Relaxed surfaces of Sc4GeS2 (Cmcm)

Miller indices refer to the conventional cell with roughly a = 3.7 Å, b = 12.0 Å, c = 12.2 Å. A slab's termination, or an adsorbate's site, needn't be the most stable one. Unless it was free, the lattice is the bulk crystal's, which may come from another functional.

A (130) slab with S2Sc8 beyond the crystal's formula (Ge14S30Sc64), relaxed in r2SCAN:
108
Lattice="8.1934 0 0 0 24.3549 0 0 0 24.9154" pbc="T T F"
Ge 2.018 9.213 7.448
Sc 4.65 9.093 7.76
Sc 4.838 21.457 7.76
S 5.423 18.988 7.915
S 5.477 6.751 8.006
S 5.439 11.462 7.967
Sc 7.859 19.789 7.997
Sc 7.993 7.616 8.118
Sc 7.934 10.63 8.104
Sc 7.912 22.845 8.114
S 0.573 0.842 8.405
S 0.596 17.467 8.39
S 0.566 5.263 8.492
Sc 2.953 11.987 8.484
S 0.553 12.969 8.469
Sc 3.112 18.021 8.539
Sc 3.097 0.207 8.608
Sc 3.054 5.974 8.579
Ge 4.005 3.046 9.029
Sc 6.288 13.613 8.994
Ge 4.034 15.292 8.991
Sc 6.344 16.864 8.981
Sc 6.285 1.361 9.066
Sc 6.311 4.622 9.072
Sc 1.284 15.214 9.341
Sc 1.263 3.036 9.417
Sc 2.4 21.353 9.901
Sc 2.298 9.108 10.211
Ge 7.876 21.248 10.253
Ge 7.775 9.135 10.351
Sc 5.433 19.776 10.495
Sc 5.421 22.907 10.498
Sc 5.417 7.564 10.597
Sc 5.407 10.669 10.569
S 2.975 19.05 10.819
S 2.977 6.797 10.924
S 2.963 11.435 10.909
S 2.959 23.61 10.892
Sc 0.503 12.115 11.041
Sc 0.518 18.351 10.965
Sc 0.517 24.338 10.992
Sc 0.542 6.028 11.09
S 6.269 12.887 11.388
S 6.286 17.579 11.378
S 6.283 0.717 11.47
S 6.267 5.374 11.459
Sc 3.828 13.688 11.532
Sc 3.836 16.797 11.529
Sc 3.83 1.48 11.583
Sc 3.821 4.573 11.614
Sc 7.015 15.235 11.886
Sc 7.016 3.043 11.961
Ge 1.54 15.223 11.987
Ge 1.518 3.041 12.066
Ge 5.201 21.313 12.85
Ge 5.179 9.132 12.929
Sc 7.898 9.12 13.03
Sc 7.897 21.312 12.954
Sc 2.898 19.782 13.301
Sc 2.889 22.875 13.332
Sc 2.883 7.558 13.387
Sc 2.891 10.667 13.383
S 0.436 23.638 13.445
S 0.433 6.776 13.538
S 0.45 11.468 13.528
S 0.452 18.981 13.457
Sc 6.177 18.327 13.826
Sc 6.202 0.017 13.924
Sc 6.216 12.24 13.874
S 3.76 0.745 14.024
Sc 6.201 6.004 13.95
S 3.756 12.919 14.006
S 3.743 17.558 13.991
S 3.744 5.305 14.096
Sc 1.312 13.685 14.346
Sc 1.302 16.79 14.318
Sc 1.298 1.448 14.417
Sc 1.286 4.579 14.42
Ge 7.137 15.22 14.564
Ge 7.036 3.106 14.663
Sc 4.421 15.247 14.704
Sc 4.319 3.001 15.014
Sc 5.456 21.319 15.498
Sc 5.435 9.141 15.574
Sc 0.408 19.733 15.844
Sc 0.434 22.993 15.849
Sc 0.375 7.491 15.934
Ge 2.685 9.063 15.924
Sc 0.431 10.742 15.921
Ge 2.714 21.309 15.886
Sc 3.665 18.381 16.336
Sc 3.622 24.148 16.307
Sc 3.607 6.333 16.376
S 6.166 11.386 16.447
Sc 3.766 12.368 16.431
S 6.153 19.092 16.423
S 6.123 6.888 16.525
S 6.147 23.513 16.51
Sc 7 1.51 16.802
Sc 6.978 13.724 16.811
Sc 6.919 16.739 16.797
Sc 7.054 4.566 16.918
S 1.28 12.893 16.948
S 1.242 17.604 16.909
S 1.296 5.367 17
Sc 1.881 2.898 17.155
Sc 2.069 15.262 17.155
Ge 4.702 15.142 17.468

A (130) slab with GeSc4 beyond the crystal's formula (Ge16S30Sc64), relaxed in r2SCAN:
110
Lattice="12.1774 0 0 0 16.3868 0 0 0 24.9154" pbc="T T F"
Ge 9.036 6.159 7.416
Ge 9.322 14.371 7.401
Sc 9.169 3.526 7.731
Sc 9.123 11.734 7.727
S 6.809 2.694 7.933
S 11.524 2.693 7.943
Sc 7.641 0.167 8.047
S 6.771 10.932 7.962
S 11.472 10.921 7.972
Sc 7.619 8.427 8.095
Sc 10.632 8.401 8.064
Sc 10.719 0.172 8.204
Sc 0.103 5.107 8.547
Sc 6.24 5.187 8.467
S 0.8 7.613 8.465
S 5.287 7.607 8.462
Sc 12.064 13.416 8.509
S 5.262 15.805 8.473
Sc 5.909 13.31 8.564
Sc 4.647 1.883 8.982
Ge 3.002 4.17 8.994
Sc 1.433 10.081 9.001
Sc 4.651 10.061 9.014
Ge 3.083 12.37 8.993
Sc 1.45 1.886 9.073
Sc 3.049 6.891 9.348
Sc 2.963 15.116 9.365
Sc 9.141 5.872 10.176
Sc 9.128 14.078 10.168
Ge 9.045 0.406 10.317
Ge 9.147 8.598 10.322
Sc 7.586 2.776 10.542
Sc 10.699 2.76 10.546
Sc 7.574 10.964 10.563
Sc 10.674 10.973 10.561
S 6.82 5.218 10.883
S 11.447 5.215 10.895
S 6.812 13.407 10.893
S 11.427 13.409 10.901
Sc 6.121 7.668 11.041
Sc 12.15 7.666 11.042
Sc 0.052 15.836 11.02
Sc 6.135 15.862 11.043
S 5.384 1.913 11.381
S 0.702 10.109 11.394
S 5.376 10.104 11.407
S 0.702 1.917 11.458
Sc 4.583 4.356 11.544
Sc 1.492 12.564 11.536
Sc 1.502 4.356 11.559
Sc 4.572 12.549 11.566
Sc 3.049 1.187 11.928
Sc 3.039 9.374 11.919
Ge 3.055 6.663 12
Ge 3.042 14.857 12.012
Ge 9.135 3.005 12.903
Ge 9.122 11.198 12.915
Sc 9.128 0.287 12.988
Sc 9.138 8.487 12.996
Sc 7.605 5.312 13.349
Sc 10.686 5.297 13.38
Sc 7.594 13.505 13.372
Sc 10.675 13.505 13.356
S 6.801 7.757 13.509
S 11.476 7.752 13.521
S 6.794 15.948 13.534
S 11.476 15.944 13.457
Sc 6.042 1.999 13.872
Sc 12.126 2.025 13.896
Sc 0.028 10.195 13.873
Sc 6.057 10.193 13.874
S 0.75 4.452 14.014
S 5.366 4.455 14.023
S 0.73 12.646 14.02
S 5.357 12.643 14.032
Sc 1.504 6.888 14.354
Sc 4.603 6.897 14.353
Sc 1.478 15.101 14.369
Sc 4.592 15.085 14.373
Ge 3.132 1.068 14.599
Ge 3.03 9.263 14.594
Sc 3.05 3.783 14.747
Sc 3.037 11.989 14.74
Sc 9.214 2.745 15.551
Sc 9.129 10.97 15.567
Sc 10.728 15.975 15.842
Ge 9.095 5.492 15.923
Sc 7.526 7.8 15.901
Sc 10.744 7.78 15.914
Ge 9.175 13.691 15.921
Sc 7.53 15.979 15.933
S 6.916 2.056 16.443
Sc 0.114 4.446 16.406
Sc 6.268 4.551 16.351
Sc 5.938 12.674 16.449
Sc 12.074 12.754 16.368
S 11.378 10.248 16.451
S 6.891 10.254 16.453
Sc 1.458 1.302 16.711
Sc 4.559 9.434 16.821
Sc 4.536 1.307 16.868
S 0.705 6.94 16.944
Sc 1.545 9.46 16.852
S 5.407 6.93 16.953
S 0.654 15.168 16.973
S 5.369 15.168 16.982
Sc 3.055 6.127 17.188
Sc 3.008 14.335 17.184
Ge 2.856 3.49 17.514
Ge 3.142 11.702 17.499

A (130) slab with GeSc4 beyond the crystal's formula (Ge16S30Sc64), relaxed in r2SCAN:
110
Lattice="12.1774 0 0 0 16.3868 0 0 0 24.9154" pbc="T T F"
Ge 8.898 14.289 7.391
Ge 9.119 6.032 7.5
Sc 9.137 11.673 7.726
Sc 9.297 3.333 7.863
S 11.49 10.872 7.946
Sc 10.56 0.014 8.022
S 6.825 2.727 8.001
S 6.788 10.891 7.961
Sc 7.594 0.232 8.052
Sc 10.648 8.339 8.094
Sc 7.652 8.38 8.081
S 0.805 15.819 8.351
Sc 6.378 5.209 8.469
S 0.808 7.563 8.503
S 5.31 7.583 8.467
Sc 0.118 13.303 8.509
Sc 6.175 13.379 8.47
S 5.255 15.831 8.473
Sc 12.152 5.107 8.599
Sc 1.27 1.92 9.031
Sc 4.623 1.917 9.005
Ge 2.915 4.125 9.015
Sc 1.44 10.034 8.993
Sc 4.659 10.05 8.991
Ge 3.012 12.336 8.954
Sc 3.063 6.854 9.349
Sc 3.016 15.069 9.308
Sc 9.136 14.094 10.145
Ge 9.14 0.455 10.264
Sc 9.15 5.881 10.25
Ge 9.128 8.603 10.327
Sc 7.576 2.775 10.605
Sc 10.701 2.787 10.648
Sc 7.594 10.971 10.562
Sc 10.692 10.962 10.553
S 11.447 13.401 10.843
S 6.816 5.219 10.917
S 6.828 13.42 10.88
S 11.447 5.226 10.972
Sc 6.176 7.681 11.038
Sc 12.15 15.853 10.963
Sc 0.018 7.644 11.082
Sc 6.034 15.846 11.064
S 5.366 1.92 11.395
S 0.716 10.094 11.382
S 5.388 10.102 11.383
S 0.709 1.888 11.461
Sc 1.508 12.545 11.496
Sc 4.589 12.541 11.52
Sc 1.488 4.328 11.61
Sc 4.568 4.361 11.557
Sc 3.042 1.177 11.946
Sc 3.054 9.365 11.91
Ge 3.012 6.656 12.003
Ge 3.092 14.854 11.956
Ge 9.166 11.205 12.912
Sc 9.136 0.298 12.969
Ge 9.086 3.008 12.959
Sc 9.123 8.496 13.006
Sc 10.689 13.533 13.306
Sc 7.588 5.321 13.395
Sc 10.67 5.316 13.419
Sc 7.609 13.5 13.358
S 6.789 7.759 13.532
S 11.462 7.768 13.533
S 6.811 15.941 13.52
S 11.468 15.973 13.455
Sc 12.159 10.217 13.833
Sc 6.143 2.015 13.851
Sc 6.001 10.18 13.878
S 0.73 12.635 13.944
Sc 0.027 2.008 13.952
S 5.349 4.441 14.035
S 5.362 12.642 13.999
S 0.73 4.46 14.073
Sc 1.477 15.074 14.267
Sc 4.602 15.086 14.31
Sc 1.486 6.899 14.362
Sc 4.584 6.891 14.353
Ge 3.049 9.258 14.588
Ge 3.037 1.02 14.652
Sc 3.027 11.98 14.665
Sc 3.041 3.767 14.771
Sc 9.162 2.792 15.607
Sc 9.114 11.007 15.566
Sc 7.519 7.811 15.924
Sc 10.737 7.827 15.923
Ge 9.262 13.736 15.901
Sc 7.554 15.944 15.91
Sc 10.907 15.941 15.884
Ge 9.166 5.526 15.962
Sc 0.026 12.754 16.317
S 6.922 2.03 16.442
Sc 6.002 4.482 16.446
Sc 12.059 4.559 16.406
S 6.868 10.278 16.449
S 11.37 10.298 16.412
Sc 5.799 12.652 16.446
S 11.372 2.042 16.564
Sc 1.53 9.522 16.822
Sc 4.525 9.481 16.835
Sc 4.584 1.243 16.864
Sc 1.617 1.46 16.894
S 5.352 15.135 16.915
S 0.688 6.99 16.969
S 5.389 6.97 16.954
Sc 2.88 14.528 17.052
Sc 3.04 6.188 17.189
Ge 3.059 11.829 17.416
Ge 3.279 3.572 17.524

A (130) slab with S2Sc8 beyond the crystal's formula (Ge14S30Sc64), relaxed in r2SCAN:
108
Lattice="12.1774 0 0 0 16.3868 0 0 0 24.9154" pbc="T T F"
Ge 8.99 6.173 7.403
Sc 9.155 3.512 7.694
Sc 9.13 11.877 7.8
S 6.767 2.728 7.921
S 11.524 2.699 7.912
S 6.784 10.98 7.968
S 11.461 10.951 7.974
Sc 7.563 0.269 8.072
Sc 10.626 8.415 8.056
Sc 7.607 8.472 8.086
Sc 10.734 0.223 8.207
Sc 6.248 5.222 8.438
S 0.791 7.61 8.448
Sc 0.137 5.095 8.528
S 5.282 7.634 8.457
S 5.216 15.82 8.465
Sc 0.192 13.343 8.612
Sc 5.837 13.321 8.614
Sc 4.618 1.898 9.002
Ge 2.97 4.183 8.992
Sc 1.411 10.061 9.017
Sc 4.656 10.079 9.021
Ge 3.033 12.382 9.042
Sc 1.425 1.874 9.097
Sc 3.044 6.905 9.346
Sc 2.956 15.146 9.437
Sc 9.131 14.046 10.026
Sc 9.138 5.864 10.151
Ge 9.049 0.346 10.276
Ge 9.144 8.593 10.316
Sc 10.709 2.734 10.508
Sc 7.569 2.765 10.5
Sc 7.583 10.982 10.556
Sc 10.672 10.981 10.553
S 6.808 5.22 10.857
S 11.451 5.203 10.862
S 6.832 13.42 10.909
S 11.412 13.412 10.901
Sc 6.138 7.679 11.029
Sc 12.143 7.666 11.026
Sc 0.021 15.86 10.957
Sc 6.134 15.875 11.03
S 5.374 1.923 11.397
S 0.696 10.109 11.413
S 5.381 10.111 11.415
S 0.699 1.928 11.497
Sc 4.577 4.369 11.537
Sc 1.499 4.368 11.564
Sc 1.48 12.571 11.582
Sc 4.584 12.558 11.6
Sc 3.042 1.18 11.944
Sc 3.039 9.379 11.924
Ge 3.05 6.671 11.994
Ge 3.066 14.855 12.08
Ge 9.111 3.006 12.835
Ge 9.127 11.19 12.921
Sc 9.135 0.294 12.972
Sc 9.139 8.482 12.991
Sc 7.593 5.303 13.315
Sc 10.698 5.29 13.334
Sc 7.601 13.492 13.378
Sc 10.678 13.493 13.352
S 11.479 15.933 13.419
S 6.796 7.75 13.501
S 11.482 7.753 13.502
S 6.804 15.939 13.519
Sc 6.043 1.987 13.886
Sc 0.035 10.195 13.889
Sc 6.04 10.182 13.887
Sc 12.156 2.001 13.958
S 0.766 4.449 14.014
S 5.346 4.441 14.007
S 5.369 12.641 14.058
S 0.727 12.658 14.054
Sc 1.505 6.88 14.363
Sc 4.594 6.879 14.359
Sc 1.468 15.127 14.408
Sc 4.609 15.096 14.415
Ge 3.128 1.129 14.639
Ge 3.033 9.268 14.599
Sc 3.04 11.998 14.764
Sc 3.047 3.816 14.889
Sc 9.222 2.715 15.478
Sc 9.133 10.957 15.57
Sc 10.752 15.987 15.819
Ge 9.145 5.479 15.874
Sc 7.521 7.782 15.895
Sc 10.766 7.8 15.899
Ge 9.207 13.678 15.924
Sc 7.56 15.963 15.913
Sc 6.34 4.54 16.302
Sc 11.986 4.518 16.303
Sc 12.041 12.766 16.388
S 6.961 2.042 16.451
S 6.896 10.227 16.459
S 11.386 10.251 16.467
Sc 5.93 12.639 16.478
Sc 1.444 1.252 16.709
Sc 4.614 1.205 16.844
Sc 4.57 9.389 16.83
S 0.716 6.91 16.941
S 5.394 6.881 16.948
Sc 1.551 9.447 16.859
S 5.411 15.133 16.995
S 0.653 15.162 17.003
Sc 3.047 5.984 17.116
Sc 3.023 14.349 17.221
Ge 3.188 11.688 17.512

A (130) slab with S8Sc14 beyond the crystal's formula (Ge12S32Sc62), relaxed in r2SCAN:
106
Lattice="12.1774 0 0 0 16.3868 0 0 0 24.9154" pbc="T T F"
Sc 9.133 11.769 7.726
S 6.758 2.783 7.976
S 11.508 2.783 7.976
S 6.724 11.055 7.956
S 11.542 11.055 7.956
Sc 7.498 0.355 8.112
Sc 10.768 0.355 8.112
Sc 7.59 8.679 8.09
Sc 10.676 8.679 8.09
S 0.79 7.614 8.398
S 5.299 7.614 8.398
S 0.87 15.824 8.426
S 5.218 15.824 8.426
Sc 0.395 5.047 8.565
Sc 5.694 5.047 8.565
Sc 0.306 13.344 8.608
Sc 5.783 13.344 8.608
Ge 3.044 4.202 9.045
Sc 1.435 10.07 9.038
Sc 4.654 10.07 9.038
Sc 1.442 1.874 9.071
Sc 4.647 1.874 9.071
Ge 3.044 12.381 9.085
Sc 3.044 6.99 9.4
Sc 3.044 15.151 9.481
Sc 9.133 14.082 9.96
Ge 9.133 0.395 10.223
Sc 9.133 5.937 10.344
Ge 9.133 8.587 10.269
Sc 7.535 2.767 10.49
Sc 10.731 2.767 10.49
Sc 7.573 11.009 10.525
Sc 10.694 11.009 10.525
S 6.805 5.22 10.808
S 11.462 5.22 10.808
S 6.842 13.44 10.865
S 11.425 13.44 10.865
Sc 0.044 7.672 11.026
Sc 6.045 7.672 11.026
Sc 0.029 15.873 11.017
Sc 6.06 15.873 11.017
S 0.689 10.129 11.432
S 5.4 10.129 11.432
S 0.711 1.934 11.452
S 5.378 1.934 11.452
Sc 1.498 4.38 11.606
Sc 4.591 4.38 11.606
Sc 1.481 12.561 11.617
Sc 4.607 12.561 11.617
Sc 3.044 9.445 11.95
Sc 3.044 1.178 11.957
Ge 3.044 6.709 12.039
Ge 3.044 14.855 12.119
Ge 9.133 3.007 12.796
Ge 9.133 11.152 12.876
Sc 9.133 0.297 12.958
Sc 9.133 8.416 12.965
Sc 7.57 5.301 13.298
Sc 10.696 5.301 13.298
Sc 7.586 13.481 13.309
Sc 10.68 13.481 13.309
S 6.777 7.732 13.483
S 11.489 7.732 13.483
S 6.8 15.927 13.464
S 11.467 15.927 13.464
Sc 6.117 1.988 13.898
Sc 12.149 1.988 13.898
Sc 6.132 10.189 13.889
Sc 12.134 10.189 13.889
S 0.753 4.421 14.051
S 5.336 4.421 14.051
S 0.716 12.641 14.107
S 5.373 12.641 14.107
Sc 1.484 6.852 14.391
Sc 4.605 6.852 14.391
Sc 1.446 15.094 14.426
Sc 4.643 15.094 14.426
Ge 3.044 9.274 14.647
Sc 3.044 11.924 14.571
Ge 3.044 1.079 14.693
Sc 3.044 3.779 14.956
Sc 9.133 2.71 15.434
Sc 9.133 10.871 15.516
Ge 9.133 5.48 15.831
Sc 7.53 15.987 15.844
Sc 10.736 15.987 15.844
Sc 7.523 7.792 15.878
Sc 10.743 7.792 15.878
Ge 9.133 13.659 15.87
Sc 6.394 4.517 16.307
Sc 11.872 4.517 16.307
Sc 6.483 12.814 16.35
Sc 11.783 12.814 16.35
S 6.959 2.037 16.489
S 11.307 2.037 16.489
S 6.878 10.247 16.517
S 11.388 10.247 16.517
Sc 1.409 1.12 16.803
Sc 4.679 1.12 16.803
Sc 1.501 9.182 16.825
Sc 4.587 9.182 16.825
S 0.669 15.078 16.94
S 5.42 15.078 16.94
S 0.635 6.806 16.959
S 5.453 6.806 16.959
Sc 3.044 6.092 17.189

A (130) slab with S6Sc16 beyond the crystal's formula (Ge12S30Sc64), relaxed in r2SCAN:
106
Lattice="12.1774 0 0 0 16.3868 0 0 0 24.9154" pbc="T T F"
Sc 9.254 3.363 7.783
Sc 9.124 11.765 7.754
Sc 7.582 0.352 8.024
S 6.778 2.792 7.951
S 6.732 11.011 7.959
S 11.518 11.008 7.951
Sc 10.642 0.278 8.143
Sc 7.586 8.596 8.079
Sc 10.676 8.577 8.071
S 0.801 7.614 8.438
S 5.274 7.63 8.415
S 0.84 15.849 8.381
S 5.259 15.838 8.428
Sc 0.198 5.09 8.613
Sc 5.809 5.112 8.572
Sc 0.277 13.338 8.585
Sc 5.796 13.326 8.595
Sc 4.65 1.896 9.039
Ge 3.05 4.209 9.019
Sc 1.43 10.066 9.042
Sc 1.37 1.924 9.079
Sc 4.647 10.067 9.053
Ge 3.042 12.392 9.052
Sc 3.04 6.968 9.408
Sc 3.035 15.16 9.423
Sc 9.164 5.796 9.922
Sc 9.124 14.042 10.008
Ge 9.036 0.351 10.271
Ge 9.136 8.512 10.27
Sc 7.586 2.78 10.524
Sc 10.732 2.783 10.501
Sc 7.566 10.967 10.527
Sc 10.686 10.962 10.517
S 6.853 5.233 10.844
S 11.437 5.243 10.896
S 6.825 13.417 10.871
S 11.424 13.416 10.861
Sc 6.117 7.685 10.999
Sc 12.107 7.694 10.999
Sc 0.035 15.864 11
Sc 6.133 15.886 11.007
S 5.398 1.933 11.425
S 0.702 10.117 11.434
S 5.377 10.126 11.449
S 0.722 1.921 11.481
Sc 1.489 4.372 11.596
Sc 4.607 4.379 11.576
Sc 1.479 12.572 11.581
Sc 4.591 12.583 11.607
Sc 3.063 1.196 11.941
Sc 3.041 9.368 11.943
Ge 3.057 6.67 12.049
Ge 3.011 14.875 12.062
Ge 9.166 2.986 12.853
Ge 9.121 11.191 12.866
Sc 9.115 0.278 12.974
Sc 9.137 8.493 12.973
Sc 7.586 5.279 13.309
Sc 10.698 5.289 13.334
Sc 7.571 13.482 13.339
Sc 10.688 13.489 13.319
S 11.456 15.94 13.434
S 6.8 7.736 13.467
S 11.475 7.745 13.482
S 6.779 15.929 13.49
Sc 6.044 1.975 13.908
Sc 12.142 1.998 13.916
Sc 0.07 10.167 13.916
Sc 6.06 10.176 13.917
S 5.352 4.444 14.045
S 0.74 12.618 14.019
S 0.754 4.445 14.055
S 5.325 12.628 14.072
Sc 1.492 6.899 14.398
Sc 4.611 6.894 14.388
Sc 1.445 15.078 14.415
Sc 4.592 15.081 14.392
Ge 3.142 1.123 14.644
Ge 3.041 9.35 14.646
Sc 3.053 3.819 14.908
Sc 3.013 12.065 14.993
Sc 9.142 2.702 15.493
Sc 9.137 10.893 15.508
Sc 10.807 15.937 15.836
Ge 9.135 5.469 15.863
Sc 7.531 7.794 15.862
Sc 10.748 7.796 15.873
Ge 9.127 13.652 15.896
Sc 7.528 15.965 15.877
Sc 6.381 4.535 16.321
Sc 11.901 4.523 16.33
Sc 6.368 12.749 16.343
Sc 11.979 12.771 16.302
S 6.918 2.023 16.487
S 11.337 2.012 16.534
S 6.904 10.231 16.5
S 11.376 10.247 16.477
Sc 1.536 1.196 16.772
Sc 1.502 9.284 16.845
Sc 4.592 9.265 16.836
Sc 4.595 1.123 16.892
S 5.445 6.85 16.956
S 0.66 6.853 16.965
S 5.4 15.07 16.964
Sc 2.924 14.498 17.132
Sc 3.053 6.096 17.162
